Relaxed structures: amorphous Ge50Ga15Te27Se8

A learned potential made each cell by melting and quenching, and DFT then relaxed it at 0 K.

A cell of the glass, with its volume free (Ga14Ge48Se8Te26), relaxed in r2SCAN+rVV10:
96
Lattice="13.7621 0 0 0 13.7621 0 0 0 13.7621" pbc="T T T"
Ge 12.422 8.832 0.011
Ge 12.601 6.243 0.066
Ga 2.302 4.355 0.186
Ge 2.678 9.614 0.745
Te 4.391 5.701 0.813
Ge 1.146 0.085 0.923
Ge 7.247 13.001 0.964
Te 6.57 10.437 1.083
Te 8.431 5.658 1.594
Ga 9.636 12.84 1.571
Te 9.605 1.848 2.028
Ge 2.158 11.804 1.966
Ge 11.159 5.612 2.126
Se 1.259 7.96 2.149
Ge 12.813 9.128 2.362
Te 1.062 4.067 2.576
Te 5.769 2.966 2.905
Ge 0.444 1.391 2.993
Ge 6.148 0.087 3.108
Se 9.985 11.356 3.37
Ge 3.82 12.868 3.476
Ga 10.549 3.769 3.643
Ge 7.56 10.926 3.661
Ge 11.661 7.455 3.752
Te 0.135 11.138 3.813
Ga 3.362 3.579 3.908
Te 7.804 8.283 3.924
Ga 1.516 8.828 4.406
Ge 12.387 0.425 4.707
Te 2.595 1.159 4.741
Te 13.713 6.828 5.344
Ge 9.969 8.109 5.327
Te 3.91 9.055 5.335
Ge 6.728 3.039 5.421
Ge 6.853 0.526 5.53
Te 12.316 3.045 5.533
Ge 8.959 4.075 5.498
Ge 3.679 11.626 5.598
Te 3.469 5.389 5.79
Te 9.515 0.123 5.959
Ga 9.297 6.224 6.681
Te 11.215 10.006 6.704
Ge 5.452 12.665 6.889
Ge 13.64 0.208 6.988
Te 7.249 10.767 6.97
Ge 10.111 2.515 7.053
Ge 5.564 4.499 7.068
Te 1.305 11.705 7.109
Ge 1.256 2.325 7.314
Te 6.859 6.97 7.417
Ga 12.69 7.98 7.485
Ga 8.762 12.48 8.205
Se 11.186 6.228 8.373
Se 0.977 8.198 8.807
Ge 3.126 1.774 8.917
Te 7.267 0.934 9.043
Se 13.223 3.563 8.982
Ga 4.788 13.697 8.997
Ge 12.319 0.075 9.135
Ge 1.659 5.716 9.134
Ge 4.687 3.646 9.23
Ge 11.128 2.288 9.446
Ge 4.921 9.499 9.579
Se 4.09 5.943 9.716
Ge 10.624 12.118 9.692
Ga 7.867 7.827 9.806
Ge 1.633 11.729 9.769
Se 8.285 4.513 10.094
Ge 10.33 7.778 10.074
Ge 4.037 11.751 10.228
Ge 11.499 9.95 10.548
Ga 0.263 9.857 10.578
Te 7.399 10.319 10.618
Ga 6.575 2.958 10.651
Ge 0.353 13.553 10.799
Ge 1.858 1.723 11.011
Ge 0.194 3.465 11.327
Ge 7.158 6.228 11.466
Ge 10.354 3.85 11.598
Te 9.762 13.709 11.65
Te 1.047 5.874 11.877
Te 3.937 8.736 11.932
Ga 4.831 6.348 12.1
Ge 10.805 6.328 12.093
Ge 6.59 13.543 12.355
Te 4.004 12.401 12.777
Ge 10.656 10.207 12.881
Se 6.574 2.408 13.012
Ge 0.648 10.112 13.014
Ge 13.608 12.551 12.998
Ge 8.694 7.044 13.141
Ga 8.302 9.515 13.094
Te 12.378 2.687 13.233
Te 2.932 1.768 13.442
Ge 11.185 12.516 13.474
Ge 8.823 3.394 13.712

A cell of the glass, with its volume free (Ga16Ge52Se8Te28), relaxed in r2SCAN+rVV10:
104
Lattice="14.1153 0 0 0 14.1153 0 0 0 14.1153" pbc="T T T"
Ge 8.001 3.475 0.207
Te 8.689 12.866 0.309
Te 11.701 2.701 0.37
Se 13.913 6.252 0.413
Te 4.388 0.916 0.472
Te 0.8 9.865 0.496
Se 5.738 7.213 0.697
Te 1.601 2.807 1.263
Ga 3.609 5.975 1.399
Ge 5.95 2.745 1.507
Ge 13.547 4.157 1.7
Te 9.548 5.032 1.807
Ga 0.467 7.854 2.125
Te 8.572 8.925 2.074
Te 11.832 11.694 2.211
Ga 7.416 6.545 2.374
Ga 10.872 1.559 2.678
Te 4.805 11.312 2.714
Ge 4.459 4.18 2.793
Ge 9.681 13.434 2.787
Se 2.629 7.493 3.074
Te 7.054 1.124 3.295
Ga 10.848 9.435 3.424
Te 1.507 12.531 3.429
Ga 7.077 10.407 3.737
Ga 2.724 2.709 3.765
Se 12.814 7.774 3.792
Ge 9.77 3.413 3.868
Te 13.154 1.28 4.04
Ga 13.234 5.2 3.984
Ga 5.207 13.44 4.27
Te 6.157 5.462 4.404
Ge 13.144 12.737 4.398
Ge 3.021 0.384 4.612
Ge 2.774 10.283 4.59
Ge 8.604 12.095 4.666
Ga 7.627 3.249 4.92
Te 1.253 4.306 5.312
Se 6.344 8.953 5.482
Te 11.322 4.551 5.685
Te 10.192 10.291 5.774
Ge 1.849 6.921 5.92
Ge 6.708 12.714 6.102
Ge 12.296 2.095 6.524
Te 4.228 2.976 6.687
Te 0.156 10.088 6.879
Ge 12.881 12.289 6.865
Ge 2.742 13.522 6.854
Ge 12.244 8.301 6.956
Ge 3.403 11.121 7.038
Se 10.216 1.04 7.053
Ga 6.903 2.711 7.075
Ge 5.872 10.614 7.167
Te 4.271 7.181 7.303
Ge 0.464 13.911 7.641
Ge 6.667 0.408 7.67
Te 13.942 6.377 7.762
Ge 0.245 2.305 7.948
Te 8.896 7.107 7.949
Ge 4.268 0.776 8.124
Ga 11.112 13.213 8.381
Ge 6.551 6.303 8.755
Te 8.925 11.747 8.895
Ge 6.817 3.935 9.125
Ge 2.468 11.011 9.413
Te 11.755 9.413 9.477
Te 11.401 4.392 9.562
Ge 6.297 9.825 9.624
Te 2.514 4.497 9.65
Ga 3.27 7.018 9.725
Ge 0.819 12.83 9.817
Ge 7.619 13.855 9.791
Ge 12.964 2.227 10.05
Ge 9.529 8.154 10.307
Ge 1.734 8.805 10.357
Ge 11.438 0.385 10.465
Ge 8.885 3.742 10.496
Ge 4.179 1.073 10.559
Ga 4.86 3.422 10.58
Ge 5.518 7.628 10.552
Ge 4.558 11.133 10.75
Ge 13.572 8.001 10.753
Ge 9.199 1.287 10.949
Ge 8.297 10.267 11.119
Ge 1.917 0.434 11.203
Ge 5.661 13.292 11.155
Ge 12.784 5.732 11.542
Ga 13.758 11.999 11.834
Ga 1.161 4.462 11.918
Ge 0.33 2.16 12.048
Ge 10.532 6.766 12.205
Ge 8.554 5.175 12.513
Ge 6.323 6.3 12.52
Ge 13.161 9.672 12.563
Se 11.934 13.456 12.601
Se 4.942 4.362 12.816
Ge 2.387 8.571 12.777
Te 4.611 9.946 13.088
Ge 6.404 0.017 13.316
Ge 8.545 1.213 13.313
Te 1.832 12.906 13.26
Ge 2.151 6.09 13.534
Te 10.857 9.036 13.586
Ge 13.732 0.748 14.046

A cell of the glass, with its volume free (Ga14Ge48Se8Te26), relaxed in r2SCAN+rVV10:
96
Lattice="13.8573 0 0 0 13.8573 0 0 0 13.8573" pbc="T T T"
Ge 0.184 2.924 0.513
Te 10.437 10.651 0.512
Te 10.089 4.829 0.658
Ge 8.187 2.169 0.769
Ge 2.261 13.376 0.834
Ga 12.096 6.531 1.081
Te 2.718 2.366 1.214
Ge 2.274 6.846 1.256
Te 7.106 13.483 1.292
Te 5.49 9.088 1.536
Ga 11.534 12.773 1.658
Te 1.067 9.222 1.756
Te 0.321 5.21 2.039
Ge 7.875 7.927 2.014
Ge 0.027 13.307 2.145
Te 5.696 4.78 2.576
Ga 4.256 6.934 2.631
Te 12.93 1.9 2.824
Ge 9.547 9.613 2.777
Te 4.05 12.452 3.078
Se 8.428 2.629 3.234
Te 11.401 7.764 3.233
Ge 9.967 4.726 3.468
Ga 8.218 0.235 3.61
Ge 7.757 6.038 3.641
Ga 2.239 10.719 3.713
Te 10.617 13.2 4.185
Se 0.207 12.133 4.362
Te 2.466 3.409 4.899
Ge 10.732 10.619 4.887
Ge 4.148 7.321 5.009
Te 6.883 9.817 5.058
Ge 13.673 2.594 5.437
Te 0.263 6.761 5.351
Ga 6.587 7.164 5.544
Ge 6.748 0.232 5.595
Se 2.834 9.363 5.679
Ge 4.643 12.796 5.654
Ge 0.599 0.147 6.02
Ge 2.538 5.797 6.038
Te 6.163 2.783 6.086
Ga 4.839 10.544 6.543
Ge 8.793 10.995 6.467
Te 10.338 2.251 6.606
Ge 2.891 0.009 6.923
Ga 3.637 2.306 6.986
Te 10.725 6.487 7.494
Ge 7.969 13.11 7.46
Te 13.197 10.273 7.569
Ga 13.291 6.182 7.711
Te 7.122 6.086 8.222
Ge 13.701 12.847 8.153
Ga 11.164 4.057 8.257
Se 13.625 3.637 8.353
Ge 9.759 0.581 8.539
Ge 3.004 5.866 8.458
Te 8.829 9.526 8.618
Ge 6.347 3.487 8.685
Ge 4.899 9.598 8.768
Ge 3.751 3.608 9.047
Ge 2.187 12.865 9.065
Ga 4.838 7.234 9.194
Se 6.402 12.975 9.216
Ge 0.975 6.949 9.381
Ge 0.788 9.377 9.628
Ge 11.408 9.466 9.59
Ge 2.906 10.599 9.746
Ge 11.943 13.71 9.721
Ge 8.297 2.229 9.801
Ga 6.761 10.67 9.85
Te 10.134 3.939 10.742
Ge 8.483 6.114 10.725
Ge 0.225 3.514 10.866
Ge 2.63 2.756 11.011
Se 11.46 11.588 10.985
Ga 2.491 0.33 11.094
Ge 0.64 5.92 11.549
Ge 12.532 1.509 11.703
Ge 4.823 6.895 11.696
Te 6.892 1.432 11.773
Ge 9.539 8.273 11.819
Ga 13.54 10.213 11.783
Se 7.278 9.972 12.162
Ge 3.249 10.701 12.212
Te 4.415 13.012 12.433
Ge 6.763 5.558 12.476
Te 12.514 7.489 12.518
Se 0.456 13.757 12.469
Ge 5.088 9.089 12.741
Ge 2.764 6.065 12.83
Ge 3.643 3.711 13.022
Ge 8.776 12.684 13.087
Ge 6.114 3.416 13.548
Ge 1.197 11.066 13.623
Ge 8.508 6.84 13.72
Te 10.659 0.715 13.804

A cell of the glass, with its volume free (Ga16Ge52Se8Te28), relaxed in r2SCAN+rVV10:
104
Lattice="14.1124 0 0 0 14.1124 0 0 0 14.1124" pbc="T T T"
Ge 8.354 0.54 0.13
Te 2.267 1.544 0.064
Ga 13.716 5.121 0.069
Ge 9.807 5.887 0.093
Te 12.08 7.357 0.241
Ge 3.703 7.671 0.392
Ge 5.588 6.03 0.507
Ge 6.702 2.258 0.702
Se 11.789 12.534 0.833
Ge 11.632 2.461 1.163
Ge 2.7 4.072 1.247
Ga 10.454 0.402 1.403
Te 0.475 10.228 1.388
Ge 10.021 4.183 1.875
Te 4.928 0.858 2.002
Te 6.716 11.31 2.08
Se 0.501 4.562 2.333
Ga 7.662 8.846 2.434
Ga 7.722 3.568 2.479
Ga 13.612 12.426 2.536
Te 3.993 8.859 2.719
Ga 13.426 2.369 2.81
Ge 5.994 5.245 2.773
Ge 12.102 7.508 2.904
Se 0.653 0.36 3.096
Te 10.253 9.45 3.171
Ge 7.529 0.003 3.334
Ge 3.912 4.16 3.551
Ge 14.099 8.916 3.574
Ge 11.034 5.408 3.705
Ge 6.871 7.099 4.026
Te 10.341 13.838 4.036
Ga 2.19 8.079 4.443
Se 7.581 2.289 4.588
Ga 5.043 2.277 4.692
Ge 12.348 3.531 4.718
Ge 9.055 6.145 4.865
Te 13.208 11.062 4.893
Te 3.937 13.897 5.286
Te 3.284 5.866 5.532
Te 6.093 10.562 5.545
Ge 6.529 13.147 5.505
Ge 9.689 8.378 5.557
Ge 10.956 1.713 5.713
Ge 1.018 2.09 5.931
Ge 5.566 7.155 6.147
Se 13.958 4.292 6.435
Te 13.09 0.316 6.657
Te 2.192 9.245 6.851
Ga 8.193 9.76 6.86
Ge 1.265 11.782 6.885
Ge 5.641 3.273 7.002
Ge 9.069 5.028 6.995
Te 11.876 8.364 7.027
Te 9.509 11.958 7.371
Ge 6.69 5.43 7.485
Ge 9.576 2.644 7.56
Ga 4.717 8.86 7.817
Ge 6.589 13.869 7.869
Ge 4.103 0.02 8.021
Ge 10.987 6.106 8.104
Ge 2.291 1.757 8.187
Ge 7.35 1.982 8.254
Ge 2.217 5.866 8.507
Ga 12.772 4.558 8.59
Te 3.833 3.672 9.007
Ge 10.931 10.06 9.141
Te 13.406 11.173 9.156
Te 3.211 11.994 9.236
Ga 12.64 0.705 9.265
Ge 11.365 2.734 9.267
Ga 5.618 10.595 9.321
Ge 7.63 12.198 9.3
Te 8.054 8.376 9.589
Ga 6.351 6.157 9.765
Ge 14.049 8.198 9.943
Te 3.952 7.311 10.056
Te 0.971 0.835 10.339
Ge 10.129 6.792 10.27
Te 0.329 5.291 10.479
Ge 7.264 2.154 10.684
Ge 11.936 12.956 10.676
Ge 9.446 12.87 10.946
Te 5.045 0.73 11.19
Se 11.762 8.31 11.188
Ge 7.05 4.501 11.481
Ge 10.713 2.962 11.581
Ge 1.207 11.78 11.666
Se 5.51 10.105 11.762
Ge 9.423 5.031 11.924
Ge 9.101 1.059 11.953
Ge 3.44 2.944 12.106
Se 1.047 9.249 12.052
Ga 5.292 12.458 12.651
Te 9.221 11.037 12.774
Ge 14.093 1.231 12.866
Ga 3.404 9.565 12.905
Ge 13.263 12.916 12.897
Ge 12.602 3.146 13.136
Ge 5.533 3.893 13.306
Te 1.966 6.008 13.298
Te 2.984 12.039 13.886
Ge 7.37 12.444 13.921
Te 7.751 7.627 14.104

A cell of the glass, with its volume free (Ga14Ge48Se8Te26), relaxed in r2SCAN+rVV10:
96
Lattice="13.7337 0 0 0 13.7337 0 0 0 13.7337" pbc="T T T"
Ge 0.143 10.179 0.07
Ge 1.636 4.135 0.404
Ga 4.76 9.654 0.812
Te 7.65 1.383 0.981
Ge 10.188 4.025 0.966
Ge 0.248 6.037 1.052
Ge 11.534 6.166 1.063
Se 4.062 11.989 1.054
Se 2.711 8.53 1.446
Ga 6.982 6.337 1.629
Se 0.857 0.487 1.772
Ge 6.637 8.715 1.92
Se 11.008 13.387 1.851
Ge 10.146 11.103 1.988
Ge 12.459 10.09 2.133
Te 4.796 4.896 2.156
Ga 1.957 2.669 2.475
Se 11.895 3.082 2.546
Ge 11.498 7.937 2.831
Ga 2.671 12.908 2.987
Ge 3.394 6.951 3.172
Ga 8.213 10.063 3.191
Te 4.148 1.33 3.335
Te 8.845 5.589 3.314
Ge 1.035 6.243 3.385
Ga 10.568 1.387 3.558
Ge 5.261 8.327 4.006
Ge 9.426 8.149 4.197
Ge 13.725 10.351 4.308
Te 8.086 1.828 4.353
Te 6.741 11.82 4.5
Te 0.786 3.955 4.713
Ge 2.243 11.374 4.917
Te 13.245 7.745 5.007
Ge 4.596 10.422 5.138
Se 9.999 10.891 5.371
Te 12.096 0.454 5.52
Ge 7.584 4.691 5.527
Te 6.705 7.361 5.929
Ge 12.154 11.545 5.878
Ga 4.298 1.731 5.97
Se 4.745 4.098 5.964
Ge 10.485 8.08 6.482
Ga 2.508 4.603 6.731
Te 10.081 5.24 6.654
Ge 8.055 1.492 6.981
Te 2.475 7.308 6.95
Te 1.942 1.023 7.199
Ge 1.5 12.147 7.238
Te 5.805 0.178 7.345
Ga 10.277 0.596 7.615
Te 5.169 10.242 7.805
Ga 4.92 7.566 7.889
Ge 12.756 11.841 8.275
Te 8.724 8.982 8.353
Te 12.108 2.389 8.482
Ge 7.492 3.134 8.8
Ge 2.797 10.779 8.849
Te 13.018 5.77 8.89
Te 12.761 9.273 8.928
Te 9.932 12.072 8.912
Ge 2.803 3.852 9.087
Ge 9.134 4.99 9.083
Ga 1.568 8.692 9.122
Ge 5.233 4.067 9.624
Ge 2.752 1.448 9.695
Ge 5.785 6.457 9.897
Ge 8.204 7.078 10.029
Ge 12.525 0.219 10.107
Ge 11.239 4.287 10.175
Ge 8.427 1.699 10.611
Ge 1.219 5.129 10.563
Te 7.029 13.232 10.778
Ga 4.495 0.054 10.893
Ge 0.744 1.322 11.164
Ge 1.917 7.407 11.168
Ge 3.464 11.49 11.159
Ge 10.615 10.266 11.255
Ge 10.692 1.143 11.657
Ge 4.258 7.098 11.719
Te 5.281 9.619 11.915
Ge 4.951 3.358 12.08
Ge 0.263 3.483 12.175
Te 12.602 11.791 12.21
Ge 8.705 7.808 12.395
Ge 11.511 3.412 12.477
Te 11.42 7.543 12.48
Ge 7.259 2.687 12.567
Te 7.711 5.386 13.026
Se 4.055 1.216 13.095
Ge 1.702 0.329 13.186
Ga 0.93 7.895 13.343
Te 8.859 11.173 13.299
Ge 2.135 11.653 13.265
Ge 3.867 5.152 13.406
Ga 9.603 0.01 13.577

A cell of the glass, with its volume free (Ga16Ge52Se8Te28), relaxed in r2SCAN+rVV10:
104
Lattice="14.192 0 0 0 14.192 0 0 0 14.192" pbc="T T T"
Se 9.293 4.364 0.077
Te 11.566 7.225 0.336
Ge 2.047 8.939 0.361
Te 4.375 10.066 0.402
Te 11.389 14.097 0.62
Te 0.882 5.159 0.942
Te 0.223 11.157 1.089
Ga 9.303 9.493 1.213
Te 7.812 11.796 1.557
Ga 3.143 3.727 1.726
Ge 13.234 8.805 1.941
Ge 4.487 5.839 2.039
Te 11.56 3.226 2.136
Ga 12.682 5.541 2.128
Ge 2.236 7.163 2.076
Se 7.664 7.96 2.12
Te 6.879 4.217 2.298
Te 4.494 13.619 2.265
Ga 9.776 13.276 2.465
Ge 9.153 5.863 2.601
Se 11.124 9.781 2.869
Te 8.574 1.352 3.203
Te 0.701 1.114 3.297
Ge 2.222 13.073 3.883
Ge 2.668 2.767 4.029
Ga 7.13 11.084 3.976
Ga 6.206 0.428 4.062
Te 4.507 10.314 4.08
Ge 12.672 2.379 4.327
Ge 1.172 7.282 4.286
Ge 13.093 6.422 4.379
Ge 4.814 6.143 4.489
Ge 7.926 8.8 4.48
Te 11.096 12.709 4.631
Ge 6.219 4.138 4.86
Ga 10.672 1.042 4.969
Ge 11.498 8.25 4.982
Ge 4.857 2.139 5.119
Ge 9.413 6.956 5.096
Te 0.973 9.735 5.17
Ge 5.686 8.263 5.289
Se 6.987 12.859 5.622
Ge 13.367 4.327 5.73
Ge 2.73 6.051 5.73
Ge 1.626 3.909 6.02
Ge 12.491 10.196 6.233
Ga 4.813 11.838 6.284
Te 2.836 13.557 6.516
Ge 7.689 4.064 6.874
Te 9.866 2.309 7.154
Ga 4.247 1.567 7.413
Ge 8.68 6.285 7.351
Ga 1.199 8.634 7.643
Te 9.624 11.2 7.596
Te 12.859 14.172 7.643
Ge 5.195 8.406 7.687
Ge 11.916 3.975 7.774
Ge 3.097 7.088 7.894
Te 12.787 8.111 8.088
Ge 2.574 3.178 8.231
Se 5.028 10.694 8.38
Se 1.328 10.885 8.572
Te 6.434 0.472 8.755
Ge 7.317 7.823 8.771
Ga 6.969 3.048 9.04
Ge 10.303 5.459 8.962
Ge 11.563 12.342 8.97
Ga 13.179 10.461 9.365
Ge 0.774 13.752 9.373
Ge 3.269 5.204 9.488
Ga 8.6 9.801 9.521
Ge 13.188 3.026 9.693
Ge 1.24 1.944 9.847
Ga 9.111 3.397 10.203
Ge 5.527 4.562 10.386
Te 13.591 5.54 10.532
Ge 7.222 6.394 10.756
Ge 10.428 13.65 10.779
Se 3.318 8.412 10.883
Ga 2.031 10.504 10.881
Ga 7.94 13.956 10.946
Te 10.519 8.848 11.141
Ge 9.768 6.114 11.226
Te 11.211 2.016 11.276
Ge 1.792 5.136 11.503
Te 7.573 11.332 11.614
Te 13.935 9.549 11.792
Te 2.912 12.785 11.849
Ge 0.4 13.712 11.872
Ge 5.13 9.754 12.011
Ge 2.027 2.733 12.146
Ge 7.901 3.459 12.542
Se 6.613 7.754 12.746
Ge 5.505 4.088 12.805
Ge 2.628 7.108 12.842
Ge 11.323 4.873 12.908
Ge 11.026 12.409 12.903
Ge 13.402 11.831 12.956
Ge 9.64 10.398 13.082
Te 7.603 0.881 13.331
Te 0.187 1.544 13.571
Ge 4.882 0.124 13.74
Ge 3.898 2.495 13.776
Ge 4.899 6.303 13.786
